Relaxed point defects in ZrO2 (P21/c)

Each is one defect in a periodic cell, named by the atoms that it adds and removes. Nearby atoms may have rearranged, and its site needn't be the most stable one. Unless it was free, the lattice is the bulk crystal's, which may come from another functional.

One interstitial N atom (NO48Zr24, charge -3), loosely relaxed in HSE06:
73
Lattice="6.0163 -5.2254 -5.2712 6.0163 5.2254 -5.2712 3.4307 0 10.5131" pbc="T T T"
O 8.493 0.887 -7.089
Zr 10.177 -0.22 -6.636
Zr 7.36 -2.905 -6.429
Zr 7.329 2.433 -6.376
O 9.191 -2.024 -6.345
O 11.075 1.374 -5.475
O 6.311 -1.333 -5.186
O 11.562 -1.323 -5.219
O 6.222 3.978 -5.179
O 8.092 -3.575 -4.584
N 9.233 -0.296 -4.559
O 7.985 1.987 -4.437
Zr 9.707 -2.293 -4.23
Zr 9.833 2.836 -4.225
Zr 4.71 2.819 -4.116
Zr 7.371 0.04 -3.885
Zr 12.006 0.223 -3.836
O 5.395 -3.861 -2.806
O 8.277 -1.674 -2.798
O 10.559 1.418 -2.773
O 5.287 1.388 -2.706
O 5.74 -1.327 -2.526
O 10.991 -1.301 -2.523
O 5.855 3.894 -2.542
O 7.777 0.871 -1.981
O 7.717 -4.335 -1.859
O 2.461 0.749 -1.856
O 12.846 0.905 -1.889
Zr 9.408 -0.286 -1.564
Zr 4.281 -0.189 -1.56
Zr 14.518 -0.232 -1.582
Zr 6.657 -2.719 -1.201
Zr 6.475 2.368 -1.179
O 3.085 -1.756 -0.867
O 8.258 3.458 -0.877
O 8.111 -1.45 -0.463
O 10.118 1.243 -0.161
O 4.955 1.26 -0.123
O 10.561 -1.299 0.104
O 5.379 -1.231 0.113
O 7.313 1.643 0.711
O 7.32 -3.534 0.759
O 12.416 1.736 0.78
Zr 8.955 2.819 1.044
Zr 8.951 -2.359 1.152
Zr 0.875 0.212 1.516
Zr 6.047 0.24 1.518
Zr 11.252 0.217 1.497
O 12.959 -0.853 1.802
O 2.68 -0.825 1.786
O 7.748 4.304 1.786
O 7.722 -0.937 1.97
O 9.639 1.335 2.448
O 9.643 -3.902 2.487
O 4.533 1.363 2.516
O 4.977 -1.315 2.748
O 10.119 -1.341 2.726
O 10.075 3.873 2.704
O 6.857 0.936 3.424
Zr 3.401 -0.212 3.694
Zr 8.562 -0.21 3.746
Zr 5.643 -2.832 4.133
Zr 5.63 2.395 4.146
O 7.356 -1.705 4.481
O 7.338 3.506 4.454
O 9.168 -3.973 5.091
O 4.062 1.271 5.118
O 9.222 1.269 5.089
O 4.527 -1.281 5.361
O 6.382 1.735 6.07
Zr 8.142 -2.38 6.358
Zr 5.203 0.198 6.756
O 6.904 -0.891 7.03

One interstitial F atom (FO96Zr48, charge -1), relaxed in r2SCAN:
145
Lattice="-4.2926 10.4509 -5.2517 -4.2926 -10.4509 -5.2517 -6.8782 0 10.5326" pbc="T T T"
Zr -7.564 0.175 -8.958
O -9.199 1.308 -8.001
O -8.827 -1.344 -7.733
O -6.904 -4.309 -7.072
O -6.859 0.892 -7.082
Zr -10.346 -0.218 -6.757
Zr -8.089 2.378 -6.359
Zr -8.078 -2.8 -6.337
O -6.368 3.485 -6.063
O -6.45 -1.639 -5.835
O -4.525 -9.194 -5.379
O -4.534 -3.936 -5.364
O -9.672 1.278 -5.362
O -4.537 6.484 -5.37
O -4.521 1.259 -5.347
O -9.211 -1.26 -5.102
O -7.332 -3.514 -4.412
O -7.336 1.717 -4.436
O -7.338 6.967 -4.416
Zr -5.591 -7.637 -4.14
Zr -10.781 -2.376 -4.107
Zr -5.622 -2.389 -4.079
Zr -5.615 2.826 -4.141
Zr -5.603 8.067 -4.136
Zr -8.522 -5.006 -3.706
Zr -3.374 -5.001 -3.726
Zr -8.543 0.214 -3.694
Zr -3.376 0.224 -3.712
Zr -8.531 5.445 -3.712
Zr -3.38 5.45 -3.74
O -6.791 -6.116 -3.422
O -11.949 -0.825 -3.436
O -6.798 4.35 -3.43
O -6.822 -0.889 -3.347
O -10.109 -3.887 -2.723
O -4.942 -3.897 -2.71
O -10.108 1.347 -2.727
O -4.951 1.347 -2.722
O -4.945 6.567 -2.744
O -4.463 -6.584 -2.503
O -9.635 -1.336 -2.483
O -4.465 -1.343 -2.478
O -9.625 3.89 -2.5
O -4.465 3.885 -2.503
O -7.774 -4.355 -1.788
O -2.618 -4.349 -1.802
O -12.963 0.889 -1.791
O -7.768 0.892 -1.788
O -2.617 0.874 -1.801
O -7.776 6.101 -1.788
Zr -6.046 -5.45 -1.509
Zr -11.247 -0.211 -1.451
Zr -6.052 -0.219 -1.485
Zr -6.03 5.024 -1.509
Zr -8.986 -2.825 -1.076
Zr -3.8 -2.836 -1.074
Zr -8.941 2.414 -1.093
Zr -3.797 2.4 -1.09
Zr -8.965 7.624 -1.08
O -12.272 -1.995 -1.01
O -7.231 -6.968 -0.799
O -7.228 -1.748 -0.785
O -2.065 -1.735 -0.801
O -7.207 3.504 -0.796
O -2.07 3.495 -0.811
O -7.243 8.717 -0.787
O -10.53 -3.98 -0.09
O -5.376 -3.96 -0.092
O -10.449 1.337 -0.119
O -5.368 1.279 -0.094
O -10.548 6.503 -0.104
O -5.366 6.516 -0.109
O -10.065 -6.501 0.142
O -4.895 -6.499 0.126
O -9.995 -1.294 0.132
O -4.901 -1.267 0.141
O -10.064 3.973 0.126
O -4.883 3.969 0.128
F -12.215 -0.181 0.489
O -8.217 -8.698 0.835
O -8.203 -3.493 0.843
O -8.179 1.744 0.844
O -3.041 1.741 0.829
O -13.479 1.892 0.916
O -8.226 6.981 0.856
Zr -6.48 -7.615 1.12
Zr -6.486 -2.393 1.125
Zr -11.714 -2.322 1.089
Zr -11.646 2.826 1.127
Zr -6.467 2.838 1.12
Zr -9.414 -4.99 1.542
Zr -9.411 0.23 1.523
Zr -4.239 0.224 1.542
Zr -9.397 5.428 1.53
O -7.668 -6.093 1.827
O -7.668 -0.866 1.829
O -2.526 -0.876 1.819
O -12.796 4.394 1.824
O -7.647 4.363 1.808
O -13.108 -1.311 2.247
O -5.813 -3.881 2.532
O -10.978 -3.839 2.519
O -10.993 1.338 2.531
O -5.816 1.346 2.535
O -10.975 6.57 2.522
O -10.5 -6.553 2.771
O -10.53 -1.303 2.753
O -5.339 -1.342 2.764
O -10.499 3.862 2.756
O -5.333 3.882 2.764
O -10.486 9.11 2.76
O -8.658 -4.355 3.473
O -8.655 0.868 3.46
O -3.486 0.883 3.455
O -8.704 5.981 3.463
Zr -6.919 -5.444 3.742
Zr -6.917 -0.214 3.742
Zr -12.069 -5.421 3.755
Zr -12.077 -0.281 3.814
Zr -12.06 5.003 3.756
Zr -6.92 5.003 3.753
Zr -9.813 7.583 4.13
Zr -9.847 -8.038 4.184
Zr -9.84 -2.824 4.161
Zr -9.838 2.38 4.171
Zr -4.678 2.399 4.171
O -8.092 -6.979 4.45
O -8.107 -1.736 4.451
O -8.091 3.458 4.451
O -6.25 1.268 5.157
O -10.933 -6.466 5.392
O -10.917 -1.284 5.417
O -5.775 -1.264 5.384
O -10.918 3.948 5.396
O -10.875 9.163 5.401
O -9.058 6.913 6.021
O -9.082 -3.476 6.087
O -9.076 1.736 6.098
Zr -7.344 -2.39 6.371
Zr -7.349 2.834 6.378
Zr -5.105 0.229 6.793
O -8.526 -0.873 7.093
O -8.533 4.352 7.094
O -6.691 1.353 7.782
Zr -7.754 -0.219 9.017

One interstitial F atom (FO96Zr48, charge +1), relaxed in r2SCAN:
145
Lattice="-4.2926 10.4509 -5.2517 -4.2926 -10.4509 -5.2517 -6.8782 0 10.5326" pbc="T T T"
Zr -7.787 0.286 -9.025
O -8.752 -1.322 -7.762
O -6.881 0.879 -7.181
O -7.015 -4.482 -7.018
O -6.105 -2.056 -6.874
Zr -10.364 -0.234 -6.754
Zr -8.122 -2.843 -6.361
Zr -8.091 2.378 -6.357
O -6.365 3.467 -6.074
O -6.631 -1.309 -5.698
O -4.562 -9.175 -5.368
O -4.545 -3.961 -5.353
O -9.668 1.257 -5.368
O -4.506 1.265 -5.367
O -4.509 6.495 -5.359
O -9.248 -1.286 -5.12
O -7.31 -3.487 -4.48
O -7.322 1.682 -4.468
O -7.348 6.959 -4.418
Zr -5.647 -7.6 -4.153
Zr -10.792 -2.401 -4.131
Zr -5.585 -2.406 -4.07
Zr -5.623 2.828 -4.145
Zr -5.621 8.056 -4.144
Zr -8.527 -4.994 -3.734
Zr -3.382 -5.019 -3.727
Zr -8.539 0.196 -3.712
Zr -3.378 0.218 -3.725
Zr -8.541 5.432 -3.712
Zr -3.387 5.434 -3.718
O -6.801 -6.083 -3.441
O -11.966 -0.873 -3.43
O -6.813 4.335 -3.438
O -6.837 -0.932 -3.35
O -4.976 -9.1 -2.745
O -10.107 -3.888 -2.726
O -4.949 -3.892 -2.709
O -10.11 1.331 -2.734
O -4.963 1.329 -2.741
O -4.972 6.586 -2.731
O -4.476 -6.578 -2.506
O -9.635 -1.353 -2.499
O -4.468 -1.354 -2.495
O -9.633 3.872 -2.499
O -4.489 3.868 -2.518
O -2.624 -4.363 -1.801
O -7.763 -4.338 -1.819
O -12.95 0.858 -1.784
O -7.781 0.877 -1.8
O -2.641 0.86 -1.81
O -7.791 6.085 -1.794
Zr -6.046 -5.458 -1.506
Zr -11.207 -0.223 -1.514
Zr -6.052 -0.221 -1.494
Zr -6.055 4.999 -1.516
Zr -8.946 -2.828 -1.098
Zr -3.804 -2.845 -1.075
Zr -8.969 2.392 -1.089
Zr -3.823 2.388 -1.1
Zr -8.979 7.608 -1.085
O -7.237 -6.97 -0.807
O -12.363 -1.783 -0.814
O -2.07 -1.752 -0.812
O -7.234 -1.742 -0.779
O -7.237 3.484 -0.802
O -2.075 3.452 -0.83
O -7.255 8.698 -0.809
O -10.55 -3.952 -0.088
O -5.387 -3.972 -0.093
O -10.547 1.263 -0.097
O -5.392 1.269 -0.099
O -10.559 6.489 -0.091
O -5.385 6.492 -0.111
O -10.057 -6.488 0.127
O -4.893 -6.516 0.121
O -10.043 -1.275 0.111
O -4.903 -1.275 0.134
O -10.071 3.955 0.134
O -4.904 3.958 0.12
O -8.218 -8.713 0.834
O -8.218 -3.494 0.832
O -8.212 1.745 0.832
O -3.073 1.743 0.827
O -13.407 1.76 0.822
O -8.228 6.957 0.84
O -13.384 -3.41 0.912
Zr -6.477 -7.635 1.109
Zr -11.566 -2.484 1.072
Zr -6.481 -2.403 1.126
Zr -11.652 2.835 1.109
Zr -6.476 2.834 1.116
Zr -9.383 0.215 1.522
Zr -4.25 0.215 1.541
Zr -9.409 5.438 1.549
Zr -9.379 -5.028 1.555
F -12.711 -0.673 1.55
O -7.659 -6.107 1.827
O -7.668 -0.876 1.825
O -2.506 -0.87 1.816
O -12.818 4.356 1.83
O -7.67 4.352 1.831
O -10.969 -3.9 2.535
O -5.826 -3.892 2.533
O -10.984 1.343 2.532
O -5.826 1.343 2.529
O -10.977 6.565 2.54
O -10.533 -1.329 2.701
O -5.328 3.882 2.746
O -10.5 -6.574 2.759
O -5.348 -1.351 2.76
O -10.496 3.873 2.762
O -10.499 9.097 2.763
O -8.656 -4.356 3.474
O -8.666 0.86 3.461
O -3.497 0.864 3.459
O -8.655 6.08 3.491
Zr -6.915 -5.446 3.748
Zr -6.922 -0.224 3.749
Zr -12 -0.118 3.73
Zr -6.907 4.998 3.729
Zr -12.09 -5.447 3.762
Zr -12.063 5.008 3.759
Zr -9.837 -8.054 4.159
Zr -9.862 -2.83 4.171
Zr -9.807 2.411 4.175
Zr -4.679 2.39 4.163
Zr -9.827 7.624 4.175
O -8.103 -6.973 4.446
O -8.082 3.473 4.449
O -8.129 -1.738 4.453
O -6.256 1.267 5.156
O -10.935 -6.492 5.391
O -10.971 -1.276 5.378
O -5.79 -1.276 5.384
O -10.924 3.951 5.395
O -10.914 9.202 5.393
O -9.1 -3.48 6.091
O -9.078 1.748 6.103
Zr -7.355 -2.408 6.372
Zr -7.337 2.83 6.378
Zr -5.111 0.212 6.791
O -8.537 -0.88 7.085
O -8.515 4.378 7.062
O -6.688 1.337 7.786
Zr -7.784 -0.226 8.993

One interstitial F atom (FO96Zr48, charge +3), relaxed in r2SCAN:
145
Lattice="-4.2926 10.4509 -5.2517 -4.2926 -10.4509 -5.2517 -6.8782 0 10.5326" pbc="T T T"
Zr -7.6 0.149 -8.967
O -9.218 1.242 -7.955
O -8.76 -1.368 -7.76
O -6.877 -4.291 -7.125
O -6.894 0.861 -7.059
Zr -10.36 -0.258 -6.744
Zr -8.115 -2.816 -6.343
Zr -8.079 2.379 -6.328
O -6.363 -1.755 -6.062
O -6.384 3.498 -6.059
O -6.449 -6.852 -5.958
O -4.545 -9.119 -5.376
O -4.448 -3.98 -5.364
O -9.67 1.259 -5.365
O -4.524 1.268 -5.355
O -4.529 6.504 -5.368
O -6.723 -5.668 -5.111
O -9.209 -1.281 -5.136
O -7.394 -3.458 -4.398
O -7.352 1.739 -4.427
O -7.351 6.974 -4.422
Zr -5.622 2.83 -4.153
Zr -5.573 -7.914 -4.057
Zr -10.809 -2.384 -4.142
Zr -5.633 -2.388 -4.148
Zr -5.616 8.053 -4.142
O -6.812 -6.126 -3.707
Zr -8.692 -4.966 -3.747
Zr -3.321 -4.933 -3.66
Zr -8.542 0.209 -3.724
Zr -3.385 0.225 -3.726
Zr -8.529 5.44 -3.704
Zr -3.399 5.451 -3.75
O -11.946 -0.859 -3.444
O -6.803 -0.875 -3.444
O -6.797 4.353 -3.439
O -10.146 -3.879 -2.731
O -4.969 -3.895 -2.728
O -10.114 1.34 -2.743
O -4.987 1.322 -2.724
O -4.951 6.551 -2.731
O -4.566 -6.624 -2.552
O -9.62 -1.365 -2.51
O -4.476 -1.344 -2.501
O -9.63 3.873 -2.508
O -4.473 3.856 -2.497
O -7.773 -4.421 -1.866
O -2.629 -4.336 -1.802
O -7.806 0.841 -1.794
O -12.904 0.86 -1.822
O -2.593 0.997 -1.806
O -7.798 6.08 -1.79
Zr -5.997 -5.389 -1.464
Zr -6.091 -0.256 -1.52
Zr -11.163 -0.238 -1.518
Zr -6.078 4.992 -1.526
Zr -8.95 -2.864 -1.107
Zr -3.812 -2.794 -1.071
Zr -3.972 2.33 -1.109
Zr -8.981 2.385 -1.097
Zr -8.986 7.606 -1.085
O -7.185 -6.98 -0.93
O -7.224 -1.794 -0.821
O -12.384 -1.732 -0.805
O -2.094 -1.706 -0.803
O -7.243 3.455 -0.818
O -7.248 8.686 -0.809
O -10.528 -3.972 -0.106
O -5.382 -3.967 -0.093
O -5.411 1.229 -0.094
O -10.563 1.255 -0.1
O -10.557 6.49 -0.093
O -5.415 6.486 -0.111
O -10.061 -6.51 0.141
O -4.892 -6.487 0.115
O -10.036 -1.289 0.112
O -4.917 -1.289 0.133
O -10.077 3.947 0.128
O -4.953 3.926 0.124
O -8.204 -8.691 0.807
O -13.348 -3.507 0.815
O -8.196 -3.518 0.801
O -13.391 1.733 0.817
O -8.236 1.732 0.829
O -3.066 1.736 0.841
O -8.233 6.963 0.836
Zr -6.461 -7.638 1.088
Zr -11.614 -2.4 1.08
Zr -6.494 -2.399 1.13
Zr -11.632 2.82 1.128
Zr -6.526 2.818 1.128
Zr -9.355 -5.032 1.52
Zr -9.404 0.207 1.538
Zr -9.409 5.438 1.539
Zr -4.264 0.171 1.568
O -7.648 -6.111 1.796
O -12.79 -0.899 1.842
O -7.666 -0.881 1.822
O -2.507 -0.875 1.825
O -7.676 4.349 1.828
O -12.862 4.322 1.852
O -10.957 -3.879 2.51
O -5.825 -3.884 2.528
O -10.98 1.332 2.534
O -5.814 1.347 2.529
O -10.98 6.566 2.539
O -5.343 3.897 2.746
O -10.5 -6.566 2.811
O -10.476 -1.36 2.758
O -5.339 -1.345 2.757
O -10.509 3.876 2.759
O -10.488 9.114 2.756
O -8.641 -4.353 3.45
O -8.647 0.871 3.453
O -3.49 0.855 3.458
O -8.654 6.092 3.459
Zr -12.003 -5.268 3.622
Zr -6.902 -5.443 3.738
Zr -6.913 -0.203 3.744
Zr -12.036 -0.23 3.771
Zr -12.046 5.001 3.765
Zr -6.938 4.994 3.76
Zr -9.739 -8.121 4.115
Zr -4.668 2.402 4.148
Zr -9.778 -2.804 4.182
Zr -9.829 2.383 4.171
Zr -9.822 7.617 4.163
O -8.114 -6.953 4.459
O -8.08 -1.726 4.477
O -8.108 3.484 4.471
O -6.247 1.271 5.15
F -10.942 -6.518 5.413
O -10.914 -1.269 5.401
O -5.756 -1.267 5.379
O -10.928 3.959 5.39
O -10.923 9.207 5.382
O -9.048 -3.465 6.118
O -9.066 1.72 6.08
Zr -7.31 -2.38 6.39
Zr -7.345 2.815 6.377
Zr -5.093 0.217 6.758
O -8.54 -0.869 7.116
O -8.549 4.323 7.125
O -6.657 1.334 7.777
Zr -7.78 -0.22 8.985

One interstitial F atom (FO96Zr48, charge +2, atomic moments summing to 0.9 μB), loosely relaxed in r2SCAN:
145
Lattice="-4.2926 10.4509 -5.2517 -4.2926 -10.4509 -5.2517 -6.8782 0 10.5326" pbc="T T T"
Zr -7.794 0.277 -9.026
O -8.76 -1.35 -7.765
O -6.875 0.842 -7.143
O -7.024 -4.47 -7.011
O -6.175 -2.078 -6.894
Zr -10.376 -0.233 -6.752
Zr -8.239 -2.899 -6.367
Zr -8.102 2.386 -6.344
O -6.364 3.458 -6.08
O -6.694 -1.302 -5.873
O -4.562 -9.173 -5.364
O -4.573 -3.942 -5.363
O -9.674 1.251 -5.36
O -4.485 1.283 -5.373
O -4.511 6.496 -5.356
O -9.252 -1.298 -5.123
O -9.188 3.926 -5.13
O -7.326 -3.454 -4.502
O -7.323 1.68 -4.468
O -7.354 6.955 -4.413
Zr -5.65 -7.604 -4.151
Zr -5.631 8.053 -4.15
Zr -10.811 -2.398 -4.12
Zr -5.627 2.828 -4.146
Zr -5.573 -2.448 -4.034
Zr -8.53 -5.001 -3.728
Zr -3.376 -5.026 -3.726
Zr -8.546 0.195 -3.713
Zr -3.375 0.216 -3.721
Zr -8.552 5.427 -3.71
Zr -3.389 5.428 -3.722
O -6.798 -6.073 -3.449
O -11.976 -0.875 -3.424
O -6.816 -0.928 -3.413
O -6.826 4.322 -3.439
O -4.965 -9.106 -2.736
O -10.105 -3.885 -2.727
O -4.951 -3.894 -2.704
O -10.116 1.326 -2.73
O -4.962 1.324 -2.749
O -5.002 6.56 -2.73
O -4.481 -6.577 -2.505
O -9.638 -1.351 -2.501
O -4.464 -1.361 -2.489
O -9.638 3.866 -2.499
O -4.494 3.863 -2.518
O -2.63 -4.37 -1.8
O -7.759 -4.337 -1.828
O -12.953 0.861 -1.781
O -7.782 0.861 -1.809
O -2.644 0.858 -1.812
O -7.804 6.072 -1.791
Zr -6.055 -5.468 -1.499
Zr -11.214 -0.223 -1.512
Zr -6.049 -0.221 -1.506
Zr -6.082 4.968 -1.52
Zr -8.944 -2.827 -1.102
Zr -3.801 -2.846 -1.063
Zr -8.977 2.381 -1.093
Zr -3.826 2.386 -1.099
Zr -8.986 7.605 -1.086
O -7.24 -6.974 -0.807
O -12.374 -1.77 -0.798
O -2.072 -1.753 -0.809
O -7.227 -1.747 -0.8
O -7.243 3.461 -0.804
O -2.078 3.453 -0.827
O -7.256 8.69 -0.809
O -10.547 -3.954 -0.092
O -5.389 -3.979 -0.093
O -10.552 1.258 -0.095
O -5.394 1.262 -0.104
O -10.566 6.487 -0.09
O -5.422 6.469 -0.103
O -10.055 -6.489 0.128
O -10.041 -1.277 0.11
O -4.905 -1.279 0.133
O -10.069 3.952 0.13
O -4.908 3.953 0.12
O -8.222 -8.717 0.834
O -8.218 -3.496 0.826
O -13.4 1.74 0.841
O -8.21 1.74 0.827
O -3.076 1.745 0.83
O -8.238 6.959 0.842
O -13.383 -3.417 0.917
Zr -6.484 -7.641 1.113
Zr -11.558 -2.492 1.061
Zr -6.479 -2.408 1.121
Zr -11.649 2.842 1.102
Zr -6.476 2.83 1.118
Zr -9.365 0.211 1.512
Zr -4.254 0.212 1.539
Zr -9.409 5.438 1.548
Zr -9.377 -5.03 1.553
F -12.744 -0.72 1.618
O -7.663 -6.109 1.828
O -7.665 -0.881 1.822
O -2.505 -0.867 1.816
O -7.671 4.349 1.83
O -12.819 4.356 1.83
O -10.973 -3.897 2.537
O -5.832 -3.895 2.532
O -10.976 1.35 2.528
O -5.829 1.342 2.53
O -10.982 6.563 2.542
O -10.536 -1.327 2.706
O -5.322 3.886 2.743
O -10.502 -6.577 2.763
O -5.348 -1.354 2.76
O -10.496 3.875 2.76
O -10.506 9.095 2.764
O -8.657 -4.358 3.474
O -8.668 0.859 3.459
O -3.503 0.862 3.461
O -8.652 6.085 3.489
Zr -6.913 -5.449 3.747
Zr -6.919 -0.224 3.749
Zr -11.927 -0.063 3.728
Zr -6.901 5.003 3.725
Zr -12.093 -5.453 3.76
Zr -12.063 5.01 3.761
Zr -9.839 -8.056 4.163
Zr -9.848 -2.838 4.168
Zr -9.781 2.431 4.176
Zr -4.684 2.389 4.166
Zr -9.83 7.622 4.178
O -8.109 -6.972 4.454
O -8.138 -1.732 4.458
O -8.073 3.482 4.456
O -6.261 1.267 5.158
O -10.938 -6.486 5.392
O -11.036 -1.271 5.366
O -5.795 -1.277 5.385
O -10.924 3.954 5.392
O -10.918 9.204 5.393
O -9.115 -3.477 6.089
O -9.072 1.747 6.105
Zr -7.354 -2.41 6.374
Zr -7.332 2.829 6.384
Zr -5.118 0.213 6.792
O -8.545 -0.888 7.088
O -8.521 4.374 7.07
O -6.691 1.335 7.791
Zr -7.786 -0.225 8.994

One interstitial F atom (FO48Zr24, charge +3), relaxed in HSE06:
73
Lattice="6.0163 -5.2254 -5.2712 6.0163 5.2254 -5.2712 3.4307 0 10.5131" pbc="T T T"
O 8.603 0.86 -7.088
Zr 10.315 -0.265 -6.766
Zr 7.521 -2.943 -6.436
Zr 7.463 2.425 -6.376
O 9.13 -1.776 -6.066
O 11.007 1.252 -5.386
O 6.308 3.956 -5.164
F 6.314 -1.314 -5.115
O 11.436 -1.295 -5.128
O 8.166 -3.557 -4.52
O 8.208 1.752 -4.475
Zr 4.805 -2.713 -4.074
Zr 9.873 -2.42 -4.142
Zr 12.124 0.207 -3.738
Zr 7.043 0.293 -3.688
O 8.646 -0.94 -3.423
O 5.395 1.298 -2.75
O 10.539 1.316 -2.759
O 5.434 -4.009 -2.717
O 5.787 -1.426 -2.554
O 10.998 -1.343 -2.499
O 5.879 3.839 -2.512
O 7.77 -4.342 -1.869
O 2.619 0.787 -1.909
O 7.739 0.902 -1.858
O 12.917 0.975 -1.845
Zr 14.585 -0.247 -1.552
Zr 9.437 -0.26 -1.521
Zr 4.404 -0.188 -1.477
Zr 6.575 -2.871 -1.089
Zr 11.56 2.313 -1.136
Zr 6.545 2.41 -1.086
O 3.185 -1.742 -0.91
O 8.236 -1.717 -0.774
O 8.245 3.51 -0.802
O 10.121 1.234 -0.127
O 4.971 1.253 -0.107
O 5.473 -1.267 0.113
O 10.57 -1.294 0.135
O 7.312 -3.533 0.785
O 7.316 1.687 0.77
O 12.477 1.689 0.793
Zr 3.93 -2.418 1.076
Zr 8.993 -2.387 1.112
Zr 8.986 2.836 1.08
Zr 1.031 0.12 1.54
Zr 6.11 0.219 1.532
Zr 11.295 0.155 1.535
O 2.728 -0.918 1.805
O 13.004 -0.905 1.837
O 7.82 -0.911 1.881
O 7.807 4.316 1.86
O 9.695 -3.888 2.494
O 4.556 1.323 2.521
O 9.719 1.348 2.488
O 10.163 3.89 2.715
O 5.03 -1.38 2.756
O 10.166 -1.344 2.802
O 6.925 0.969 3.373
Zr 8.664 -0.032 3.606
Zr 3.446 -0.233 3.718
Zr 5.667 2.414 4.175
O 7.384 3.518 4.484
O 7.347 -1.619 4.568
O 9.261 -3.916 5.121
O 4.091 1.251 5.137
O 9.346 1.251 5.137
O 4.54 -1.307 5.365
O 7.081 -0.48 5.4
O 6.387 1.774 6.1
Zr 8.153 2.818 6.357
Zr 5.111 0.247 6.729
O 6.98 -0.933 6.76

One interstitial F atom (FO48Zr24, charge +2, atomic moments summing to 0.9 μB), loosely relaxed in HSE06:
73
Lattice="6.0163 -5.2254 -5.2712 6.0163 5.2254 -5.2712 3.4307 0 10.5131" pbc="T T T"
O 8.55 0.889 -7.112
Zr 10.259 -0.214 -6.849
Zr 7.364 -2.807 -6.433
Zr 7.386 2.414 -6.375
O 9.087 -1.733 -6.14
O 10.961 1.288 -5.433
O 11.367 -1.265 -5.199
O 6.237 -1.247 -5.206
O 6.281 4.005 -5.19
O 8.084 -3.459 -4.524
O 8.125 1.815 -4.434
Zr 9.95 2.755 -4.283
Zr 9.807 -2.348 -4.222
Zr 6.829 -4.918 -3.838
Zr 6.923 0.223 -3.778
Zr 12.109 0.206 -3.775
O 8.662 -0.833 -3.511
O 5.363 -3.869 -2.803
O 5.321 1.351 -2.79
O 10.532 1.357 -2.806
O 5.813 -1.345 -2.594
O 10.977 -1.313 -2.565
O 5.842 3.888 -2.569
O 7.754 -4.335 -1.984
O 2.521 0.88 -1.872
O 12.856 0.92 -1.903
O 7.586 0.778 -1.832
O 8.429 3.194 -1.7
Zr 4.245 -0.238 -1.593
Zr 9.394 -0.193 -1.578
Zr 14.582 -0.182 -1.608
Zr 6.543 -2.814 -1.176
Zr 6.365 2.332 -1.176
O 8.269 -1.765 -0.889
O 3.11 -1.755 -0.847
O 7.916 3.949 -0.715
O 4.91 1.255 -0.167
O 10.042 1.319 -0.177
O 5.453 -1.271 0.034
O 10.559 -1.227 0.064
O 7.287 -3.521 0.709
O 7.298 1.79 0.668
O 12.377 1.761 0.726
Zr 8.987 -2.372 1.041
Zr 9.049 2.795 1.163
Zr 6.128 0.243 1.441
Zr 11.245 0.221 1.476
F 2.728 -0.709 1.552
O 7.808 -0.859 1.752
O 12.965 -0.852 1.762
O 7.796 4.31 1.795
O 9.659 -3.871 2.43
O 4.52 1.379 2.449
O 9.668 1.357 2.482
O 4.949 -1.286 2.633
O 10.112 -1.322 2.69
O 10.141 3.885 2.706
O 6.85 0.944 3.333
Zr 3.554 -0.012 3.646
Zr 8.552 -0.199 3.687
Zr 5.623 -2.807 4.099
Zr 5.699 2.476 4.108
O 7.313 -1.67 4.403
O 7.393 3.539 4.417
O 9.191 -3.915 5.076
O 4.126 1.319 5.076
O 9.244 1.297 5.102
O 4.421 -1.242 5.296
O 6.415 1.757 6.008
Zr 8.095 -2.358 6.286
Zr 8.133 2.852 6.305
Zr 5.227 0.248 6.741
O 6.907 -0.878 7.033

One interstitial F atom (FO48Zr24, charge +1), loosely relaxed in HSE06:
73
Lattice="6.0163 -5.2254 -5.2712 6.0163 5.2254 -5.2712 3.4307 0 10.5131" pbc="T T T"
O 8.542 0.881 -7.112
Zr 10.259 -0.218 -6.848
Zr 7.357 -2.806 -6.435
Zr 7.381 2.417 -6.399
O 9.084 -1.736 -6.153
O 10.953 1.293 -5.44
O 11.367 -1.258 -5.2
O 6.238 -1.24 -5.213
O 6.274 4.005 -5.193
O 8.074 -3.443 -4.53
O 8.118 1.829 -4.445
Zr 9.934 2.761 -4.287
Zr 9.822 -2.37 -4.231
Zr 6.82 -4.911 -3.833
Zr 6.929 0.229 -3.782
Zr 12.105 0.203 -3.78
O 8.67 -0.832 -3.53
O 5.344 -3.852 -2.807
O 10.529 1.343 -2.822
O 5.352 1.379 -2.794
O 5.824 -1.334 -2.594
O 10.974 -1.333 -2.567
O 5.85 3.923 -2.571
O 7.733 -4.326 -2.003
O 2.522 0.881 -1.862
O 12.843 0.919 -1.893
O 7.602 0.768 -1.843
O 8.498 3.197 -1.671
Zr 4.27 -0.202 -1.587
Zr 9.398 -0.2 -1.586
Zr 14.559 -0.195 -1.594
Zr 6.536 -2.818 -1.184
Zr 6.495 2.4 -1.174
O 3.117 -1.757 -0.876
O 8.264 -1.771 -0.894
O 7.98 3.945 -0.502
O 4.943 1.281 -0.174
O 10.073 1.285 -0.172
O 5.443 -1.263 0.028
O 10.551 -1.25 0.064
O 7.277 -3.523 0.708
O 7.312 1.753 0.687
O 12.382 1.771 0.74
Zr 8.981 -2.382 1.039
Zr 9.028 2.84 1.112
Zr 6.103 0.247 1.436
F 2.751 -0.659 1.486
Zr 11.229 0.228 1.467
O 7.797 -0.87 1.75
O 12.962 -0.849 1.759
O 7.767 4.302 1.855
O 9.65 -3.871 2.441
O 4.498 1.358 2.451
O 9.664 1.358 2.471
O 4.936 -1.305 2.622
O 10.112 -1.325 2.682
O 10.132 3.892 2.695
O 6.837 0.928 3.343
Zr 8.55 -0.194 3.67
Zr 3.474 -0.096 3.654
Zr 5.61 -2.804 4.095
Zr 5.667 2.441 4.109
O 7.321 -1.683 4.391
O 7.371 3.525 4.428
O 9.183 -3.914 5.082
O 4.099 1.286 5.084
O 9.239 1.301 5.092
O 4.495 -1.258 5.307
O 6.401 1.76 6.018
Zr 8.087 -2.346 6.283
Zr 8.127 2.85 6.309
Zr 5.219 0.246 6.742
O 6.929 -0.842 7.024
